Relaxed structures: amorphous SiO2/HfO2 with an oxide layer of 75% Ti and 25% Sc

Each slab has the added oxide between SiO2 below and HfO2 above. Learned potentials melted, quenched and relaxed it. DFT then relaxed only its middle, for up to 12 steps.

A slab (Hf24O111Sc2Si24Ti6), relaxed in r2SCAN:
167
Lattice="10.5 0 0 0 10.5 0 0 0 29" pbc="T T F"
O 8.244 7.063 5.148
O 8.393 4.509 5.158
O 7.973 9.884 5.233
O 0.347 5.81 5.369
O 7.394 2.097 5.5
O 5.726 4.216 5.633
O 3.001 4.612 5.662
Si 9.213 5.822 5.684
O 9.852 1.128 5.836
Si 7.237 3.66 5.937
Si 8.248 0.815 6.009
Si 8.273 8.459 5.989
O 0.649 3.451 6.08
Si 1.443 4.853 6.173
O 4.195 2.248 6.269
Si 4.308 3.884 6.356
O 9.821 8.393 6.426
Si 0.405 1.994 6.716
O 1.873 1.411 6.967
O 1.326 9.439 7.236
O 9.158 5.789 7.311
Si 3.43 1.327 7.357
O 7.431 8.527 7.405
O 7.485 3.846 7.55
O 3.8 10.243 7.461
O 7.784 0.582 7.563
O 1.698 5.361 7.703
Si 0.031 8.687 7.829
O 4.382 4.26 7.96
O 3.086 7.684 8.024
O 10.147 2.132 8.112
Si 2.68 9.255 8.084
Si 8.338 4.94 8.408
Si 7.905 9.722 8.443
Si 1.965 6.646 8.642
O 0.535 7.417 8.699
O 3.798 1.893 8.829
O 9.495 9.501 8.773
Si 3.903 3.447 9.302
O 9.332 4.119 9.393
O 7.58 5.88 9.499
Si 9.674 2.557 9.571
O 2.428 9.72 9.595
O 2.413 3.73 9.844
O 7.102 9.936 9.813
O 8.406 1.717 10.092
O 2.316 6.326 10.174
O 4.884 3.837 10.553
O 0.348 2.33 10.652
Si 7.649 0.543 10.882
Si 1.489 3.372 11.118
Si 7.7 6.136 11.123
O 0.46 8.84 11.075
Si 2.005 9.365 11.098
O 8.345 7.596 11.425
O 6.38 1.226 11.62
O 0.804 4.706 11.66
O 6.188 5.869 11.692
Si 2.529 6.683 11.75
O 3.018 8.24 11.698
O 2.132 0.211 11.919
Si 5.012 4.789 11.876
O 8.644 5.142 12.001
O 8.579 10.325 11.983
O 3.657 5.607 12.248
Ti 9.555 8.817 12.21
O 2.374 2.741 12.316
Ti 10.214 5.558 12.855
O 1.3 6.816 12.855
Si 2.525 1.283 13.014
Ti 5.739 1.816 13.158
O 5.321 3.74 13.17
O 4.133 1.15 13.319
O 0.186 9.527 13.55
O 9.571 7.323 13.941
O 10.337 4.541 14.275
O 1.747 1.149 14.391
Ti 0.867 8.261 14.529
O 6.637 1.182 14.585
O 2.685 8.622 14.792
Sc 4.449 4.038 15.14
O 4.388 5.979 15.135
O 2.524 3.797 15.443
O 7.326 6.232 15.486
O 1.577 6.507 15.657
Ti 3.245 7.179 15.712
Hf 8.603 7.71 15.742
O 7.637 9.42 15.657
Si 6.538 0.103 15.82
O 5.055 9.92 15.802
O 8.564 2.987 15.891
Hf 0.837 4.66 15.967
Sc 2.202 1.816 16.102
O 4.199 2.068 16.196
O 10.446 8.644 16.165
Hf 7.719 4.693 16.559
O 5.826 3.991 16.708
O 0.502 2.789 16.839
O 9.622 5.675 16.752
Si 9.453 2.289 17.052
O 9.594 0.713 17.251
O 6.644 0.959 17.266
O 3.546 7.758 17.496
Hf 4.176 9.693 17.522
O 2.365 0.361 17.609
Hf 5.135 2.464 17.858
O 8.751 7.742 17.978
O 1.348 5.059 18.119
Hf 10.058 9.468 18.12
O 6.026 9.012 18.154
O 8.828 3.158 18.345
O 7.284 5.515 18.426
Ti 10.339 6.336 18.419
O 0.901 7.772 18.711
O 4.645 0.683 18.906
O 3.394 2.938 18.869
Hf 6.782 7.453 19.212
Hf 6.736 0.161 19.385
O 8.538 9.907 19.401
Hf 3.103 7.433 19.535
Hf 2.436 0.74 19.579
O 6.45 2.548 19.578
O 4.979 6.571 19.624
Hf 7.818 4.101 19.729
O 3.209 9.35 19.65
O 0.645 10.186 19.721
Hf 2.055 4.098 19.777
O 9.81 5.5 19.912
O 1.161 2.344 20.182
O 2.019 6.059 20.509
O 6.244 9.076 20.567
O 7.236 6.509 20.967
O 9.451 7.811 21.198
O 8.869 3.612 21.343
O 3.757 4.166 21.451
Hf 10.182 9.696 21.525
O 3.775 0.786 21.61
O 6.388 0.784 21.56
O 9.095 0.889 21.588
O 6.285 4.231 21.569
O 3.825 7.636 21.575
O 1.003 4.259 21.794
Hf 0.334 6.255 21.776
Hf 5.265 2.513 21.946
Hf 5.371 6.046 21.976
O 1.075 0.6 22.118
Hf 10.433 2.457 22.053
O 1.097 8.203 22.323
Hf 5.172 9.725 22.289
Hf 7.946 7.467 22.648
O 5.97 7.994 22.778
Hf 7.857 4.159 22.972
O 9.25 5.892 22.984
Hf 7.725 0.846 23.125
Hf 2.551 4.262 23.096
O 8.685 9.367 23.087
Hf 2.791 7.608 23.233
Hf 2.65 0.982 23.257
O 3.898 2.583 23.487
O 6.619 2.598 23.454
O 6.82 5.833 23.474
O 3.976 5.874 23.495
O 1.521 6.017 23.537
O 9.094 2.516 23.606
O 1.42 2.592 23.659
O 3.352 9.563 23.681
O 6.109 10.403 23.864

A slab (Hf24O111Sc2Si24Ti6), relaxed in r2SCAN:
167
Lattice="10.5 0 0 0 10.5 0 0 0 29" pbc="T T F"
O 4.413 2.258 5.329
O 3.94 5.146 5.379
O 2.058 3.404 5.518
O 4.41 7.723 5.633
O 5.436 10.142 5.72
O 2.868 0.084 5.789
O 1.858 6.798 5.788
O 9.622 7.086 5.837
Si 3.628 3.621 5.862
O 0.536 1.276 6.026
O 7.02 7.79 5.994
Si 4.308 0.776 6.077
Si 3.434 6.524 6.115
O 0.703 9.109 6.207
Si 5.616 8.594 6.284
Si 0.883 2.815 6.447
O 10.113 3.799 6.358
O 7.891 5.193 6.467
Si 0.564 7.515 6.465
Si 1.424 10.497 6.526
Si 8.194 6.815 6.588
Si 8.693 3.921 7.131
O 8.135 2.381 7.179
O 3.928 3.719 7.451
O 4.317 1.161 7.669
O 3.536 6.479 7.724
O 5.439 8.671 7.901
O 1.507 2.741 7.963
O 1.609 0.13 8.148
O 0.491 7.145 8.061
O 6.822 0.281 8.197
O 8.406 7.182 8.169
Si 4.563 2.6 8.406
Si 7.302 1.797 8.463
O 6.127 2.892 8.504
O 8.848 4.271 8.692
Si 1.221 1.483 8.95
Si 9.74 7.282 9.107
Si 6.03 9.64 9.051
O 10.145 1.538 9.167
Si 3.342 6.419 9.406
O 9.738 8.768 9.769
O 3.968 2.877 9.85
O 7.81 1.788 10.007
O 4.814 6.072 10.011
O 4.997 10.467 9.993
O 2.776 7.815 10.11
O 6.919 8.764 10.082
Si 8.988 4.687 10.234
O 2.362 5.316 10.208
O 9.801 6.102 10.225
O 1.959 1.379 10.38
Si 9.329 1.837 10.525
O 7.485 4.98 10.71
Si 3.157 2.209 11.036
O 9.627 3.376 11.013
Si 9.856 9.434 11.257
O 9.677 0.558 11.449
Ti 5.984 5.646 11.366
Si 2.372 8.527 11.543
Si 4.756 10.472 11.609
Si 7.057 8.683 11.708
O 0.846 9.034 11.686
Si 2.18 4.933 11.803
O 3.349 9.766 11.769
O 4.302 1.523 11.998
O 2.546 3.323 11.998
O 8.612 8.826 12.115
O 6.49 7.228 12.173
O 6.1 9.882 12.275
O 0.849 5.311 12.548
O 3.483 5.414 12.717
O 5.861 4.659 12.88
O 2.603 7.687 12.874
Sc 4.356 3.352 13.657
O 8.629 5.773 13.672
Si 3.302 6.62 13.855
Hf 10.448 5.881 14.344
Hf 6.81 5.985 14.346
O 4.752 6.929 14.447
O 4.56 9.766 14.508
O 5.33 2.044 14.597
O 2.833 3.492 14.855
O 2.243 6.255 14.999
O 7.046 7.821 15.035
O 0.14 7.687 15.205
Ti 4.813 0.652 15.587
Ti 5.516 8.504 15.598
O 10.256 4.798 15.894
O 6.436 4.899 15.87
O 2.932 0.864 16.027
O 6.343 10.205 16.13
Ti 1.557 7.596 16.302
Ti 2.509 2.604 16.357
O 3.002 8.746 16.379
O 3.941 2.982 17.398
O 5.451 8.194 17.433
O 1.36 3.501 17.642
O 8.291 3.598 17.714
O 1.419 6.259 17.696
O 0.926 8.786 17.701
O 8.317 6.101 17.808
Ti 2.745 10.034 17.794
O 4.596 0.374 17.852
O 1.178 0.757 17.856
O 8.265 0.82 17.928
Hf 9.948 4.758 17.894
Hf 6.64 4.883 17.861
O 8.316 8.836 17.883
O 4.699 5.705 17.994
Hf 6.596 9.96 18.173
Sc 2.968 4.795 18.348
Hf 9.899 10.057 18.327
O 6.234 3.263 19.079
O 3.086 8.628 19.07
Hf 4.575 2.012 19.272
Hf 8.159 2.275 19.274
Hf 4.805 7.328 19.256
Hf 1.243 2.197 19.383
O 10.023 3.337 19.437
Hf 8.253 7.427 19.354
Hf 1.235 7.484 19.394
O 2.898 0.773 19.739
O 2.981 3.333 19.727
O 6.563 6.049 19.727
O 10.105 6.082 19.67
O 6.461 8.576 19.674
O 6.42 0.845 19.76
O 9.987 0.863 19.847
O 2.928 6.189 19.848
O 10.007 8.644 19.764
O 1.225 1.977 21.448
O 4.726 1.975 21.446
O 8.227 1.975 21.446
O 1.225 7.228 21.456
O 4.724 7.226 21.45
O 8.23 7.225 21.453
O 1.227 4.702 21.648
O 4.726 4.701 21.646
O 8.229 4.7 21.646
O 4.728 9.949 21.643
O 8.231 9.948 21.645
O 1.228 9.95 21.645
Hf 2.978 0.564 21.931
Hf 6.48 0.563 21.93
Hf 9.979 0.564 21.932
Hf 2.977 5.816 21.939
Hf 6.478 5.813 21.937
Hf 9.978 5.816 21.94
Hf 1.226 3.228 23.034
Hf 4.727 3.226 23.032
Hf 8.228 3.226 23.032
Hf 1.228 8.48 23.038
Hf 4.728 8.479 23.034
Hf 8.23 8.478 23.036
O 2.979 1.933 23.401
O 6.477 1.934 23.4
O 9.975 1.932 23.405
O 2.983 7.185 23.41
O 6.475 7.186 23.405
O 9.976 7.183 23.414
O 2.976 4.374 23.462
O 6.477 4.374 23.459
O 9.977 4.373 23.462
O 2.977 9.627 23.458
O 6.479 9.626 23.457
O 9.98 9.625 23.461

A slab (Hf24O111Sc2Si24Ti6), relaxed in r2SCAN:
167
Lattice="10.5 0 0 0 10.5 0 0 0 29" pbc="T T F"
O 0.461 9.756 5.2
O 0.655 1.933 5.305
O 9.621 7.134 5.395
O 3.019 0.403 5.632
O 9.746 4.379 5.699
Si 1.363 0.512 5.809
Si 9.87 8.713 5.893
O 8.379 9.39 5.883
Si 10.28 2.947 6.29
Si 9.252 5.818 6.343
O 5.738 10.232 6.312
O 7.651 5.815 6.748
Si 4.124 10.233 6.69
O 8.962 2.128 6.828
O 4.944 6.432 6.826
O 3.642 8.702 6.75
Si 7.14 9.61 6.94
O 2.16 6.698 7.289
O 0.056 8.493 7.346
O 1.25 0.537 7.425
Si 6.43 6.566 7.54
Si 3.674 7.267 7.461
O 0.745 3.134 7.605
O 6.796 8.162 7.604
O 10.139 5.967 7.699
Si 0.728 7.141 7.941
O 7.773 0.113 8.053
O 4.055 0.388 8.183
Si 8.644 1.46 8.28
Si 0.999 1.764 8.462
O 10.057 1.355 9.114
O 6.143 5.999 9.062
O 3.961 7.389 9.056
O 7.648 2.286 9.328
O 2.302 1.977 9.375
Si 3.762 1.245 9.519
O 1.085 7.405 9.495
O 5.011 2.229 9.733
Si 5.005 6.619 10.009
Si 6.478 2.251 10.486
O 5.737 7.814 10.809
O 3.571 0.379 10.891
O 4.462 5.462 10.929
Si 1.288 7.796 11.03
O 1.459 9.393 11.241
O 6.559 0.833 11.352
O 6.455 3.413 11.59
O 10.39 7.364 11.701
Si 2.363 0.047 11.913
O 2.437 7.026 11.867
Si 6.428 7.886 12.229
O 8.031 8.113 12.172
O 1.421 1.327 12.268
Sc 5.242 4.722 12.495
Si 6.333 0.259 12.833
O 10.448 3.455 12.79
Si 9.322 7.449 12.841
O 5.808 9.219 12.88
O 6.297 6.465 13.027
Si 2.483 6.248 13.314
O 2.973 10.057 13.334
O 8.949 5.889 13.392
Si 0.815 2.23 13.464
O 3.562 5.105 13.462
O 7.73 0.256 13.647
O 0.969 5.722 13.593
Si 10.216 4.763 13.735
O 5.17 0.976 13.754
O 9.673 8.27 14.206
O 10.321 1.342 14.431
O 1.97 2.868 14.437
Si 4.01 0.063 14.455
O 2.635 7.384 14.484
Ti 7.324 6.183 14.765
Hf 9.108 10.293 14.865
O 6.188 4.858 15.111
O 9.828 4.245 15.171
O 6.653 7.769 15.244
O 4.539 9.359 15.391
O 3.239 0.891 15.618
Ti 2.755 2.519 16.069
O 4.55 3.224 16.217
Ti 2.267 7.618 16.214
O 0.909 8.876 16.243
Sc 9.471 2.708 16.277
O 8.42 6.265 16.298
Ti 9.858 7.739 16.287
O 8.466 0.9 16.36
Si 6.03 3.841 16.42
O 8.641 8.961 16.422
O 1 6.358 16.51
Ti 5.514 8.358 16.509
O 7.472 3.184 16.58
O 4.254 7.04 16.649
O 1.049 2.114 16.858
O 5.971 4.729 17.859
O 5.708 9.716 17.944
O 2.7 4.843 18.233
O 6.286 7.246 18.194
O 3.107 2.084 18.253
O 9.522 2.207 18.317
O 9.74 4.857 18.28
O 2.546 7.407 18.319
O 9.741 7.397 18.253
O 2.798 10.164 18.326
Hf 8.021 0.806 18.362
O 6.069 1.706 18.43
Hf 8.021 6.023 18.405
O 9.852 10.242 18.397
Hf 1.058 0.828 18.474
Hf 4.358 6.025 18.497
Hf 0.958 5.959 18.615
Ti 4.432 0.675 18.78
Hf 6.187 8.608 19.741
O 7.833 9.771 19.741
Hf 6.168 3.257 19.771
Hf 2.76 3.406 19.771
Hf 9.643 3.478 19.818
O 7.79 4.524 19.799
Hf 2.681 8.742 19.832
Hf 9.733 8.754 19.802
O 4.529 4.5 19.965
O 1.02 1.99 20.129
O 0.979 4.484 20.056
O 4.452 7.25 20.148
O 1.003 9.778 20.107
O 4.503 9.848 20.142
O 7.941 2.003 20.232
O 7.976 7.234 20.166
O 4.432 1.95 20.296
O 0.891 7.238 20.252
O 2.698 3.126 21.895
O 6.2 3.127 21.895
O 9.701 3.124 21.898
O 2.701 8.376 21.893
O 6.203 8.377 21.892
O 9.703 8.377 21.891
O 2.7 0.599 22.088
O 6.202 0.601 22.089
O 9.7 0.598 22.091
O 2.701 5.849 22.09
O 6.198 5.849 22.09
O 9.697 5.849 22.092
Hf 0.95 1.713 22.379
Hf 4.451 1.714 22.377
Hf 7.952 1.714 22.38
Hf 0.949 6.963 22.375
Hf 4.45 6.964 22.376
Hf 7.948 6.963 22.378
Hf 2.7 4.376 23.48
Hf 6.197 4.377 23.48
Hf 9.699 4.377 23.481
Hf 2.7 9.627 23.477
Hf 6.201 9.627 23.477
Hf 9.7 9.624 23.479
O 4.449 3.08 23.85
O 0.949 8.331 23.846
O 4.452 8.333 23.848
O 7.95 8.332 23.848
O 0.951 0.272 23.905
O 4.449 0.273 23.902
O 7.949 0.274 23.907
O 0.95 3.081 23.852
O 7.951 3.082 23.852
O 0.95 5.522 23.903
O 4.449 5.523 23.904
O 7.946 5.522 23.906

A slab (Hf24O111Sc2Si24Ti6), relaxed in r2SCAN:
167
Lattice="10.5 0 0 0 10.5 0 0 0 29" pbc="T T F"
O 3.448 8.718 5.228
O 0.634 7.739 5.382
O 6.03 9.548 5.357
O 8.596 8.468 5.716
O 4.009 0.845 5.824
Si 4.506 9.771 5.939
O 7.993 0.663 5.989
Si 2.166 7.961 5.953
O 9.42 3.087 6.107
Si 7.485 9.611 6.13
O 9.349 5.873 6.199
O 2.666 6.396 6.18
O 3.148 3.468 6.291
Si 9.773 7.464 6.272
O 10.472 0.589 6.373
Si 9.185 1.55 6.667
Si 3.411 1.947 6.886
Si 9.834 4.478 6.913
Si 2.521 4.906 6.888
O 0.948 4.583 7.061
O 1.863 9.152 7.068
Si 1.078 0.036 7.429
O 2.069 1.305 7.545
O 4.611 9.432 7.536
O 7.209 9.273 7.693
O 10.144 7.732 7.849
O 4.399 2.02 8.184
O 3.348 5.159 8.245
O 8.902 1.745 8.267
O 9.188 4.302 8.401
Si 5.838 8.989 8.491
O 0.243 10.16 8.769
O 5.655 7.423 8.879
Si 0.46 8.493 9.124
Si 8.799 3.002 9.275
O 2.1 7.981 9.401
Si 2.446 4.727 9.584
O 0.918 5.226 9.573
Si 3.738 2.081 9.697
O 2.482 3.135 9.692
O 7.285 3.028 9.783
Ti 3.869 7.253 9.8
O 6.063 9.831 9.9
O 3.12 0.708 10.325
O 9.845 3.232 10.525
O 10.125 8.229 10.462
O 4.834 2.791 10.632
Si 10.33 4.82 10.726
O 3.245 5.593 10.685
Si 6.268 3.462 10.941
O 6.21 5.09 11.023
O 9.125 5.796 10.997
O 8.391 0.009 11.287
Si 6.892 9.785 11.313
O 0.602 0.097 11.359
O 4.511 7.592 11.364
Si 2.162 0.487 11.652
O 7.181 8.217 11.765
Sc 9.212 7.485 11.955
O 0.785 4.826 12.054
Si 9.726 0.182 12.209
Ti 6.079 6.448 12.207
O 6.036 0.2 12.361
O 2.14 1.893 12.421
O 6.69 2.819 12.358
O 2.736 9.782 12.56
Sc 2.692 5.995 12.682
O 1.316 7.479 12.879
O 9.876 1.566 13.047
Hf 0.877 3.149 13.181
O 4.78 5.644 13.181
Si 6.219 1.535 13.276
O 7.618 6.09 13.297
O 9.577 9.447 13.343
O 2.628 4.256 13.646
Si 2.144 8.682 13.598
O 8.984 3.838 13.959
O 4.885 2.037 14.063
O 3.459 7.845 14.15
O 7.377 1.326 14.384
Hf 4.532 3.966 14.453
Si 7.893 4.942 14.473
O 1.238 9.411 14.74
Ti 8.988 2.081 14.849
O 6.444 4.33 14.92
Si 10.118 9.486 14.968
O 0.674 2.769 15.084
O 5.084 9.64 15.274
Si 4.551 8.116 15.414
O 5.798 7.073 15.469
O 9.624 0.395 15.662
O 9.504 8.277 15.808
O 8.385 5.555 15.911
O 3.517 4.002 16.134
O 3.166 1.019 16.389
Hf 2.085 2.56 16.507
O 8.699 2.719 16.478
Hf 5.087 0.541 16.698
O 3.581 7.786 16.679
Ti 6.756 6.119 16.865
O 5.185 2.641 17.612
O 6.976 0.79 17.704
O 0.343 2.226 17.694
O 5.102 5.844 17.695
O 7.415 7.465 17.801
Hf 9.38 7.995 17.822
O 0.144 9.665 17.779
Hf 9.134 0.808 17.921
Hf 9.174 4.132 17.902
O 10.238 6.04 17.87
O 4.887 9.567 17.95
Ti 4.225 4.231 18.177
O 7.359 4.64 18.172
O 2.579 3.265 18.375
Ti 3.976 7.364 18.415
O 2.947 5.691 18.732
O 8.354 9.557 18.804
O 8.497 2.471 19.024
Hf 6.459 2.501 19.203
O 2.377 7.96 19.207
Hf 6.358 9.536 19.297
O 2.442 0.699 19.403
Hf 1.108 6.125 19.391
Hf 1.297 9.633 19.419
Hf 1.279 2.283 19.503
O 0.127 4.256 19.722
O 10.352 0.748 19.84
O 5.071 3.98 19.781
O 10.396 7.798 19.78
O 5.184 7.874 19.788
O 5.588 0.802 19.91
O 1.157 2.527 21.503
O 6.407 2.517 21.504
O 1.159 6.016 21.497
O 6.408 6.019 21.5
O 1.159 9.519 21.502
O 6.41 9.513 21.503
O 3.882 2.517 21.696
O 9.13 2.522 21.694
O 3.883 6.017 21.694
O 9.133 6.019 21.69
O 3.883 9.516 21.694
O 9.135 9.522 21.696
Hf 4.998 0.766 21.987
Hf 10.247 0.772 21.986
Hf 4.998 4.268 21.986
Hf 10.25 4.271 21.984
Hf 5.002 7.766 21.987
Hf 10.25 7.768 21.981
Hf 2.413 2.518 23.085
Hf 7.664 2.519 23.087
Hf 2.414 6.016 23.082
Hf 7.667 6.017 23.084
Hf 2.415 9.515 23.084
Hf 7.665 9.517 23.085
O 1.121 0.774 23.456
O 3.561 0.765 23.509
O 6.37 0.767 23.456
O 8.811 0.77 23.512
O 1.122 4.274 23.459
O 3.563 4.267 23.51
O 6.373 4.271 23.456
O 8.814 4.269 23.509
O 1.123 7.768 23.453
O 3.563 7.766 23.51
O 6.373 7.768 23.46
O 8.815 7.767 23.506

A slab (Hf24O111Sc2Si24Ti6), relaxed in r2SCAN:
167
Lattice="10.5 0 0 0 10.5 0 0 0 29" pbc="T T F"
O 6.463 9.793 5.303
O 0.962 0.732 5.357
O 8.982 10.395 5.364
O 8.366 7.775 5.541
O 3.79 0.089 5.585
O 9.45 2.54 5.605
O 7.145 3.904 5.684
O 9.337 5.275 5.914
Si 7.912 9.303 5.882
Si 9.97 1.032 5.964
O 4.889 5.607 5.987
O 4.597 8.189 6.032
Si 5.062 9.721 6.141
Si 2.286 0.317 6.221
O 4.737 3.018 6.227
Si 8.681 3.822 6.252
Si 5.747 4.28 6.419
Si 9.066 6.73 6.596
Si 4.341 6.861 6.892
O 0.046 7.358 6.926
O 1.889 9.407 6.933
O 2.49 1.681 7.094
O 2.732 6.909 7.238
Si 3.699 2.698 7.417
Si 1.471 7.931 7.49
O 7.829 9.237 7.516
O 9.979 0.842 7.58
O 5.452 10.163 7.68
O 8.748 3.639 7.872
O 8.011 6.479 7.856
O 3.157 4.156 7.957
O 6.177 4.528 7.97
O 5.326 6.929 8.202
O 4.516 2.015 8.636
O 0.675 4.201 8.596
Si 6.609 5.971 8.576
Si 6.807 9.943 8.57
O 7.702 0.698 9.091
Si 9.34 0.804 9.07
Si 9.723 3.702 9.148
O 1.19 8.082 9.059
Si 2.136 3.979 9.306
O 9.735 2.206 9.799
O 6.177 9.11 9.799
O 9.947 10.015 9.838
O 2.337 2.437 9.859
O 3.737 0.012 9.984
Si 3.753 1.632 10.015
O 7.011 6.075 10.123
Si 0.087 8.556 10.136
O 9.264 4.773 10.248
O 9.399 7.464 10.266
Si 4.823 9.471 10.64
O 2.286 4.848 10.706
Si 8.54 6.145 10.703
O 3.86 8.184 10.871
O 4.42 2.032 11.435
O 1.036 8.694 11.436
Si 2.55 8.244 11.847
O 5.47 10.182 11.94
Si 2.384 5.185 12.333
O 8.394 6.149 12.287
O 2.432 6.788 12.469
Si 5.258 1.178 12.559
O 6.662 1.949 12.749
O 2.906 9.453 12.861
O 3.687 4.562 13.07
O 1.139 4.789 13.329
O 9.48 3.473 13.536
Ti 8.22 2.229 13.684
Ti 8.418 6.967 13.88
O 9.655 8.204 13.867
O 4.481 0.899 13.965
O 8.903 0.653 14.174
O 6.751 7.567 14.266
Sc 0.102 9.772 14.541
Ti 3.383 9.982 14.482
Ti 0.012 4.483 14.728
Si 3.935 4.573 14.702
O 1.891 0.665 14.982
O 8.787 5.503 15.002
O 5.5 4.479 15.058
O 1.821 8.64 15.111
O 4.533 8.784 15.22
O 3.115 3.283 15.333
O 3.296 5.948 15.327
O 7.656 2.579 15.409
Si 6.028 8.232 15.566
O 0.404 3.065 15.942
Sc 7.227 4.53 15.985
O 0.617 6.038 16.035
O 6.88 9.532 15.996
Ti 2.067 2.033 16.14
Ti 2.117 7.165 16.095
Hf 7.924 0.631 16.163
O 9.698 9.958 16.212
O 6.049 7.077 16.711
O 6.403 1.371 17.535
O 3.393 1.556 17.5
O 3.375 7.455 17.596
O 0.952 1.109 17.69
O 6.185 4.399 17.742
O 8.796 4.497 17.681
O 0.97 8.017 17.702
O 8.891 1.026 17.944
O 3.69 4.437 17.971
O 8.948 7.95 17.966
O 0.831 4.482 18.096
Hf 4.869 6.117 18.074
Hf 10.294 6.271 18.119
Hf 4.999 2.727 18.184
Hf 10.284 2.783 18.227
Hf 10.198 9.676 18.154
Hf 2.427 0.951 19.335
O 6.515 9.672 19.273
Hf 7.419 0.939 19.395
Hf 7.612 4.503 19.373
O 6.452 6.348 19.367
Hf 2.439 8.079 19.353
Hf 7.588 8.054 19.433
Hf 2.306 4.512 19.457
O 1.195 9.777 19.504
O 1.234 6.354 19.588
O 1.236 2.664 19.669
O 6.412 2.748 19.692
O 3.781 2.632 19.846
O 8.988 2.85 19.802
O 9.009 6.114 19.815
O 3.647 9.762 19.801
O 8.996 9.773 19.842
O 3.774 6.279 19.85
O 2.595 0.994 21.5
O 7.848 1 21.486
O 2.596 4.484 21.507
O 7.849 4.496 21.486
O 2.598 7.982 21.5
O 7.851 7.994 21.483
O 5.119 0.996 21.684
O 10.373 0.996 21.695
O 5.121 4.494 21.689
O 10.374 4.494 21.699
O 5.122 7.992 21.68
O 10.377 7.996 21.691
Hf 4.001 2.744 21.986
Hf 9.258 2.746 21.978
Hf 4.004 6.242 21.985
Hf 9.259 6.246 21.974
Hf 4.005 9.742 21.977
Hf 9.261 9.746 21.975
Hf 1.341 0.992 23.087
Hf 6.589 0.996 23.069
Hf 1.339 4.491 23.091
Hf 6.593 4.496 23.071
Hf 1.341 7.991 23.084
Hf 6.592 7.995 23.066
O 7.88 2.749 23.443
O 7.881 6.25 23.438
O 2.632 9.737 23.448
O 7.88 9.746 23.436
O 0.189 2.743 23.515
O 2.632 2.736 23.464
O 5.441 2.746 23.505
O 0.188 6.246 23.511
O 2.631 6.24 23.459
O 5.441 6.249 23.505
O 0.19 9.743 23.512
O 5.441 9.746 23.498
